Relaxed surfaces of PbZn31Te32 (P-4m2)

Miller indices refer to the conventional cell with roughly a = 8.6 Å, c = 24.5 Å. A slab's termination, or an adsorbate's site, needn't be the most stable one. Unless it was free, the lattice is the bulk crystal's, which may come from another functional.

A (100) slab (2 Pb, 64 Te and 62 Zn atoms), relaxed in r2SCAN+rVV10 with the first 63 atoms held:
128
Lattice="8.643 0 0 0 24.4906 0 0 0 29.5736" pbc="T T F"
Zn 0 0.025 11.531
Zn 4.321 0 11.531
Te 2.228 4.737 11.531
Te 6.415 4.737 11.531
Zn 0 6.161 11.531
Zn 4.321 6.305 11.531
Te 2.156 10.73 11.531
Te 6.487 10.73 11.531
Zn 0 12.249 11.531
Zn 4.321 12.245 11.531
Te 2.132 16.749 11.531
Te 6.511 16.749 11.531
Zn 4.321 18.186 11.531
Zn 0 18.306 11.531
Te 2.155 22.955 11.531
Te 6.488 22.955 11.531
Te 0 1.82 13.452
Te 4.321 19.753 13.625
Zn 2.201 21.315 13.618
Zn 6.442 21.315 13.618
Te 4.321 1.536 13.698
Zn 2.235 3.176 13.652
Zn 6.408 3.176 13.652
Te 0 7.681 13.697
Te 4.321 7.742 13.721
Zn 2.145 9.223 13.699
Zn 6.498 9.223 13.699
Te 0 13.752 13.7
Te 4.321 13.761 13.697
Zn 2.154 15.268 13.708
Zn 6.489 15.268 13.708
Te 0 19.849 13.674
Pb 0 0 15.853
Te 2.179 4.641 15.853
Te 6.464 4.641 15.853
Zn 0 6.15 15.853
Zn 4.321 6.185 15.853
Te 2.153 10.738 15.853
Te 6.49 10.738 15.853
Zn 0 12.245 15.853
Zn 4.321 12.242 15.853
Te 2.156 16.81 15.853
Te 6.487 16.81 15.853
Zn 0 18.341 15.853
Zn 4.321 18.329 15.853
Te 2.401 22.67 15.853
Te 6.242 22.67 15.853
Zn 4.321 24.466 15.853
Te 4.321 1.536 18.008
Te 0 7.681 18.009
Te 4.321 7.742 17.985
Zn 2.145 9.223 18.007
Zn 6.498 9.223 18.007
Te 0 13.752 18.006
Te 4.321 13.761 18.009
Zn 2.154 15.268 17.998
Zn 6.489 15.268 17.998
Te 0 19.849 18.032
Zn 2.235 3.176 18.054
Zn 6.408 3.176 18.054
Te 4.321 19.753 18.081
Zn 2.201 21.315 18.088
Zn 6.442 21.315 18.088
Pb 0 0.333 6.721
Te 2.16 10.606 7.02
Te 6.483 10.606 7.02
Te 2.16 4.479 7.091
Te 6.483 4.479 7.091
Te 2.169 16.721 7.068
Te 6.474 16.721 7.068
Te 2.192 22.8 7.077
Te 6.451 22.8 7.077
Zn 0 11.811 7.738
Zn 0 5.704 7.795
Zn 4.321 5.702 7.797
Zn 4.321 11.81 7.75
Zn 0 17.917 7.792
Zn 4.321 17.946 7.81
Zn 4.321 24.05 7.778
Zn 2.149 9.281 9.287
Zn 6.494 9.281 9.287
Zn 2.155 15.322 9.283
Zn 6.488 15.322 9.283
Zn 2.145 21.469 9.326
Zn 6.498 21.469 9.326
Te 0 1.61 9.437
Te 4.321 1.585 9.415
Zn 2.154 3.157 9.377
Zn 6.489 3.157 9.377
Te 0 7.725 9.401
Te 4.321 7.764 9.359
Te 0 13.785 9.39
Te 4.321 13.794 9.399
Te 0 19.911 9.43
Te 4.321 19.913 9.471
Te 0 1.79 18.355
Te 2.157 10.774 20.128
Te 6.486 10.774 20.128
Te 2.149 23.005 20.134
Te 6.494 23.005 20.134
Zn 4.321 0.047 20.233
Te 2.204 4.733 20.182
Te 6.439 4.733 20.182
Zn 0 6.213 20.243
Zn 0 12.304 20.246
Zn 4.321 12.301 20.241
Te 2.147 16.802 20.155
Te 6.496 16.802 20.155
Zn 0 18.364 20.249
Zn 4.321 6.325 20.271
Zn 4.321 18.303 20.299
Zn 0 0.088 20.392
Zn 2.167 20.98 21.744
Zn 6.476 20.98 21.744
Zn 2.148 2.684 21.776
Zn 6.495 2.684 21.776
Zn 2.152 8.807 21.795
Zn 6.491 8.807 21.795
Zn 2.152 14.816 21.797
Zn 6.491 14.816 21.797
Te 4.321 1.448 22.448
Te 0 7.577 22.495
Te 4.321 7.64 22.543
Te 0 13.6 22.527
Te 4.321 13.616 22.511
Te 0 19.771 22.465
Te 4.321 19.763 22.481
Te 0 1.498 22.614

A (100) slab (2 Pb, 64 Te and 62 Zn atoms), relaxed in r2SCAN+rVV10 with the first 64 atoms held:
128
Lattice="8.643 0 0 0 24.4906 0 0 0 29.7851" pbc="T T F"
Pb 0 0 11.531
Te 2.179 4.641 11.531
Te 6.464 4.641 11.531
Zn 0 6.15 11.531
Zn 4.321 6.185 11.531
Te 2.153 10.738 11.531
Te 6.49 10.738 11.531
Zn 0 12.245 11.531
Zn 4.321 12.242 11.531
Te 2.156 16.81 11.531
Te 6.487 16.81 11.531
Zn 0 18.341 11.531
Zn 4.321 18.329 11.531
Te 2.401 22.67 11.531
Te 6.242 22.67 11.531
Zn 4.321 24.466 11.531
Te 4.321 1.536 13.687
Zn 2.235 3.176 13.732
Zn 6.408 3.176 13.732
Te 0 7.681 13.688
Te 4.321 7.742 13.664
Zn 2.145 9.223 13.685
Zn 6.498 9.223 13.685
Te 0 13.752 13.685
Te 4.321 13.761 13.688
Zn 2.154 15.268 13.676
Zn 6.489 15.268 13.676
Te 0 19.849 13.71
Te 4.321 19.753 13.76
Zn 2.201 21.315 13.767
Zn 6.442 21.315 13.767
Te 0 1.82 13.932
Zn 0 0.025 15.853
Zn 4.321 0 15.853
Te 2.228 4.737 15.853
Te 6.415 4.737 15.853
Zn 0 6.161 15.853
Zn 4.321 6.305 15.853
Te 2.156 10.73 15.853
Te 6.487 10.73 15.853
Zn 0 12.249 15.853
Zn 4.321 12.245 15.853
Te 2.132 16.749 15.853
Te 6.511 16.749 15.853
Zn 4.321 18.186 15.853
Zn 0 18.306 15.853
Te 2.155 22.955 15.853
Te 6.488 22.955 15.853
Te 0 1.82 17.774
Te 4.321 19.753 17.946
Zn 2.201 21.315 17.939
Zn 6.442 21.315 17.939
Te 4.321 1.536 18.019
Zn 2.235 3.176 17.974
Zn 6.408 3.176 17.974
Te 0 7.681 18.018
Te 4.321 7.742 18.042
Zn 2.145 9.223 18.021
Zn 6.498 9.223 18.021
Te 0 13.752 18.021
Te 4.321 13.761 18.018
Zn 2.154 15.268 18.03
Zn 6.489 15.268 18.03
Te 0 19.849 17.995
Te 2.202 4.625 7.014
Te 6.441 4.625 7.014
Te 2.159 10.612 7.05
Te 6.484 10.612 7.05
Te 2.131 16.601 7.01
Te 6.512 16.601 7.01
Te 2.177 22.82 7.093
Te 6.466 22.82 7.093
Zn 0 5.757 7.745
Zn 4.321 5.871 7.735
Zn 4.321 17.759 7.695
Zn 0 24.052 7.723
Zn 0 11.821 7.768
Zn 4.321 11.817 7.774
Zn 0 17.852 7.755
Zn 4.321 24.058 7.824
Te 0 1.8 8.968
Zn 2.208 3.227 9.246
Zn 6.435 3.227 9.246
Zn 2.205 21.334 9.244
Zn 6.438 21.334 9.244
Zn 2.145 9.278 9.311
Zn 6.498 9.278 9.311
Zn 2.156 15.333 9.31
Zn 6.487 15.333 9.31
Te 4.321 19.753 9.316
Te 4.321 1.598 9.423
Te 0 7.727 9.419
Te 4.321 7.78 9.441
Te 0 13.801 9.418
Te 4.321 13.807 9.417
Te 0 19.863 9.378
Te 2.172 4.672 20.132
Te 6.471 4.672 20.132
Te 2.154 16.847 20.133
Te 6.489 16.847 20.133
Te 2.271 22.889 20.081
Te 6.372 22.889 20.081
Zn 0 6.194 20.228
Zn 4.321 6.223 20.234
Te 2.155 10.767 20.154
Te 6.488 10.767 20.154
Zn 4.321 12.292 20.244
Zn 0 18.39 20.232
Zn 4.321 18.364 20.23
Zn 4.321 0.093 20.266
Zn 0 12.301 20.256
Pb 0 0.379 20.54
Zn 2.189 20.926 21.749
Zn 6.453 20.926 21.749
Zn 2.154 8.755 21.774
Zn 6.489 8.755 21.774
Zn 2.159 14.858 21.778
Zn 6.484 14.858 21.778
Zn 2.135 2.901 22.043
Zn 6.508 2.901 22.043
Te 4.321 1.515 22.468
Te 0 7.535 22.488
Te 4.321 7.557 22.496
Te 0 13.657 22.506
Te 4.321 13.654 22.493
Te 4.321 19.687 22.494
Te 0 19.763 22.467
Te 0 2.245 23.301

A (201) slab (3 Pb, 96 Te and 93 Zn atoms), relaxed in r2SCAN+rVV10 with the first 70 atoms held:
192
Lattice="8.643 0 0 0 49.738 0 0 0 26.972" pbc="T T F"
Zn 2.201 44.72 11.251
Zn 6.442 44.72 11.251
Te 2.153 9.073 11.467
Te 6.49 9.073 11.467
Te 2.156 33.934 11.466
Te 6.487 33.934 11.466
Zn 0 10.557 11.729
Zn 4.321 10.554 11.728
Zn 0 35.43 11.73
Zn 4.321 35.426 11.729
Te 0 24.826 11.809
Te 4.321 24.503 12.001
Te 4.321 49.374 11.991
Zn 2.235 26.126 12.242
Zn 6.408 26.126 12.242
Zn 2.235 1.243 12.32
Zn 6.408 1.243 12.32
Te 0 49.611 12.282
Te 2.156 15.052 12.522
Te 6.487 15.052 12.522
Te 2.132 39.861 12.512
Te 6.511 39.861 12.512
Zn 4.321 16.548 12.786
Zn 0 16.56 12.788
Zn 4.321 41.276 12.761
Zn 0 41.394 12.782
Te 4.321 5.751 13.046
Te 0 5.688 13.059
Te 0 30.555 13.068
Te 4.321 30.61 13.102
Zn 2.145 7.206 13.325
Zn 6.498 7.206 13.325
Zn 2.145 32.073 13.338
Zn 6.498 32.073 13.338
Te 2.401 20.824 13.541
Te 6.242 20.824 13.541
Te 2.155 45.973 13.59
Te 6.488 45.973 13.59
Pb 0 22.616 13.857
Zn 4.321 22.592 13.853
Zn 0 47.509 13.861
Zn 4.321 47.485 13.857
Te 0 11.667 14.112
Te 4.321 11.675 14.116
Te 0 36.534 14.126
Te 4.321 36.542 14.125
Zn 2.154 13.161 14.367
Zn 6.489 13.161 14.367
Zn 2.154 38.025 14.398
Zn 6.489 38.025 14.398
Te 2.228 2.413 14.68
Te 6.415 2.413 14.68
Te 2.179 27.187 14.664
Te 6.464 27.187 14.664
Zn 0 3.815 14.928
Zn 0 28.672 14.926
Zn 4.321 28.707 14.932
Zn 4.321 3.956 14.953
Te 4.321 42.456 15.095
Te 4.321 17.564 15.228
Te 0 17.667 15.196
Te 0 42.542 15.16
Zn 2.201 43.995 15.36
Zn 6.442 43.995 15.36
Zn 2.201 19.1 15.506
Zn 6.442 19.1 15.506
Te 2.156 8.314 15.721
Te 6.487 8.314 15.721
Te 2.153 33.191 15.723
Te 6.49 33.191 15.723
Te 0 0.94 7.082
Te 2.161 9.673 7.121
Te 6.482 9.673 7.121
Te 2.159 34.56 7.08
Te 6.484 34.56 7.08
Te 0 25.234 7.606
Te 4.321 0.218 7.749
Te 4.321 25.188 7.695
Zn 0 10.703 8.001
Zn 4.321 10.704 8.004
Zn 0 35.585 7.962
Zn 4.321 35.58 7.971
Te 2.132 15.679 8.067
Te 6.511 15.679 8.067
Te 2.153 40.588 8.091
Te 6.49 40.588 8.091
Zn 2.136 1.463 8.387
Zn 6.507 1.463 8.387
Zn 2.155 26.251 8.566
Zn 6.488 26.251 8.566
Te 4.321 31.284 8.646
Te 0 6.347 8.674
Te 4.321 6.36 8.678
Te 0 31.248 8.664
Zn 2.155 7.786 9.016
Zn 6.488 7.786 9.016
Zn 4.321 16.696 8.951
Zn 0 16.772 9.028
Zn 2.153 32.696 8.995
Zn 6.49 32.696 8.995
Zn 0 41.642 9.03
Zn 4.321 41.622 9.005
Te 2.147 21.838 9.209
Te 6.496 21.838 9.209
Te 2.295 46.346 9.228
Te 6.348 46.346 9.228
Pb 0 48.292 9.372
Zn 0 23.337 9.476
Zn 4.321 23.268 9.52
Zn 4.321 47.988 9.541
Te 0 12.46 9.934
Te 4.321 12.466 9.934
Te 0 37.317 9.909
Te 4.321 37.323 9.915
Zn 2.156 13.965 10.041
Zn 6.487 13.965 10.041
Zn 2.157 38.819 10.022
Zn 6.486 38.819 10.022
Te 2.164 3.075 10.475
Te 6.479 3.075 10.475
Zn 0 4.613 10.539
Zn 4.321 4.62 10.535
Te 2.196 28.038 10.477
Te 6.447 28.038 10.477
Zn 0 29.525 10.541
Zn 4.321 29.609 10.549
Te 4.321 18.384 10.897
Te 0 18.471 10.983
Zn 2.2 19.987 10.953
Zn 6.443 19.987 10.953
Te 4.321 43.201 11.05
Te 0 43.286 11.025
Zn 0 9.875 16.062
Zn 4.321 9.873 16.055
Zn 0 34.748 16.069
Zn 4.321 34.742 16.061
Te 4.321 23.864 16.234
Te 0 48.714 16.231
Te 4.321 48.714 16.232
Zn 2.148 0.515 16.495
Zn 6.495 0.515 16.495
Zn 2.224 25.461 16.667
Zn 6.419 25.461 16.667
Te 2.145 14.278 16.778
Te 6.498 14.278 16.778
Te 0 24.025 16.758
Te 2.151 39.21 16.772
Te 6.492 39.21 16.772
Zn 2.157 6.201 17.069
Zn 6.486 6.201 17.069
Zn 4.321 15.719 17.103
Zn 0 15.792 17.067
Zn 2.135 31.081 17.058
Zn 6.508 31.081 17.058
Zn 0 40.721 17.085
Zn 4.321 40.68 17.073
Te 0 4.865 17.489
Zn 4.321 21.69 17.514
Te 0 29.724 17.471
Te 4.321 29.806 17.459
Zn 4.321 46.518 17.516
Te 4.321 4.905 17.562
Zn 0 21.683 17.624
Te 2.127 45.225 17.821
Te 6.516 45.225 17.821
Te 2.171 20.327 17.939
Te 6.472 20.327 17.939
Zn 2.159 36.967 18.038
Zn 6.484 36.967 18.038
Zn 2.152 12.043 18.052
Zn 6.491 12.043 18.052
Te 4.321 10.737 18.545
Te 0 35.649 18.545
Te 4.321 35.649 18.535
Zn 0 2.54 18.622
Zn 4.321 2.532 18.615
Te 0 10.718 18.559
Zn 0 27.444 18.724
Zn 4.321 27.609 18.775
Pb 0 47.185 18.771
Te 2.156 1.243 19.077
Te 6.487 1.243 19.077
Zn 2.17 17.982 19.085
Zn 6.473 17.982 19.085
Zn 2.181 42.952 19.074
Zn 6.462 42.952 19.074
Te 2.215 26.264 19.214
Te 6.428 26.264 19.214
Te 0 16.728 19.567
Te 4.321 16.706 19.584
Te 4.321 41.639 19.552
Te 0 41.691 19.565

A (001) slab (1 Pb, 32 Te and 31 Zn atoms), relaxed in r2SCAN+rVV10 with the first 44 atoms held:
64
Lattice="8.643 0 0 0 8.643 0 0 0 38.9106" pbc="T T F"
Te 2.156 0 11.715
Te 6.487 0 11.715
Te 2.132 4.321 11.776
Te 6.511 4.321 11.776
Zn 2.154 2.145 13.257
Zn 6.489 2.145 13.257
Zn 2.154 6.498 13.257
Zn 6.489 6.498 13.257
Te 0 2.153 14.772
Te 4.321 2.156 14.764
Te 0 6.49 14.772
Te 4.321 6.487 14.764
Zn 0 0 16.279
Zn 4.321 0 16.283
Zn 0 4.321 16.276
Zn 4.321 4.321 16.279
Te 2.153 0 17.787
Te 6.49 0 17.787
Te 2.156 4.321 17.795
Te 6.487 4.321 17.795
Zn 2.145 2.154 19.302
Zn 6.498 2.154 19.302
Zn 2.145 6.489 19.302
Zn 6.498 6.489 19.302
Te 4.321 2.132 20.783
Te 0 2.156 20.844
Te 0 6.487 20.844
Te 4.321 6.511 20.783
Zn 4.321 4.321 22.22
Zn 4.321 0 22.34
Zn 0 0 22.375
Zn 0 4.321 22.363
Te 2.228 4.321 23.787
Te 6.415 4.321 23.787
Te 2.179 0 23.883
Te 6.464 0 23.883
Zn 2.235 2.201 25.349
Zn 6.408 2.201 25.349
Zn 2.235 6.442 25.349
Zn 6.408 6.442 25.349
Te 0 2.401 26.705
Te 0 6.242 26.705
Te 4.321 2.155 26.989
Te 4.321 6.488 26.989
Zn 6.478 2.182 8.547
Zn 2.165 6.461 8.547
Te 0.27 2.169 8.613
Te 8.373 6.474 8.613
Te 4.045 2.181 8.651
Te 4.598 6.462 8.651
Zn 0 0 10.176
Zn 4.321 0 10.189
Zn 0 4.321 10.201
Zn 4.321 4.321 10.266
Zn 0 4.321 28.484
Zn 4.321 4.321 28.496
Pb 0 0 28.581
Zn 4.321 0 28.617
Te 6.495 4.08 30.049
Te 2.148 4.563 30.049
Zn 2.32 2.139 30.355
Zn 6.323 6.504 30.355
Te 6.209 0.293 30.506
Te 2.434 8.35 30.506
